Relaxed crystal structures

PtTeCl2 (P-1), relaxed in r2SCAN+rVV10:
{"group": "P-1", "cell": {"a": 3.966, "b": 6.757, "c": 7.719, "alpha": 72.8, "beta": 84.68, "gamma": 83.41}, "sites": [["Pt", "2i", 0.2204, 0.2486, 0.4992], ["Te", "2i", 0.315, 0.9929, 0.3093], ["Cl", "2i", 0.1667, 0.4823, 0.6887], ["Cl", "2i", 0.3225, 0.784, 0.9368]]}

PdTeI2 (P-1), relaxed in r2SCAN+rVV10:
{"group": "P-1", "cell": {"a": 4.151, "b": 7.009, "c": 9.319, "alpha": 68, "beta": 84.76, "gamma": 86.7}, "sites": [["Pd", "2i", 0.2443, 0.2551, 0.4865], ["Te", "2i", 0.3089, 0.9912, 0.3498], ["I", "2i", 0.1869, 0.4608, 0.6883], ["I", "2i", 0.2764, 0.7934, 0.9214]]}

PtTeBr2 (P-1), relaxed in r2SCAN+rVV10:
{"group": "P-1", "cell": {"a": 4.011, "b": 6.894, "c": 8.19, "alpha": 72.47, "beta": 84.83, "gamma": 84.3}, "sites": [["Pt", "2i", 0.2262, 0.2444, 0.4968], ["Te", "2i", 0.31, 0.9891, 0.3215], ["Br", "2i", 0.1775, 0.4796, 0.6891], ["Br", "2i", 0.3058, 0.7854, 0.9368]]}

PtTeI2 (P21/m), relaxed in r2SCAN+rVV10:
{"group": "P2_1/m", "cell": {"a": 6.943, "b": 4.035, "c": 9.295, "beta": 110.53}, "sites": [["Pt", "2e", 0.2492, 0.25, 0.0139], ["Te", "2e", 0.9846, 0.25, 0.1542], ["I", "2e", 0.4715, 0.25, 0.8187], ["I", "2e", 0.7852, 0.25, 0.5771]]}

PdTeI2 (P21/m), relaxed in r2SCAN+rVV10:
{"group": "P2_1/m", "cell": {"a": 6.998, "b": 4.027, "c": 9.461, "beta": 112.78}, "sites": [["Pd", "2e", 0.2595, 0.25, 0.0192], ["Te", "2e", 0.9885, 0.25, 0.1462], ["I", "2e", 0.457, 0.25, 0.8133], ["I", "2e", 0.7921, 0.25, 0.5845]]}
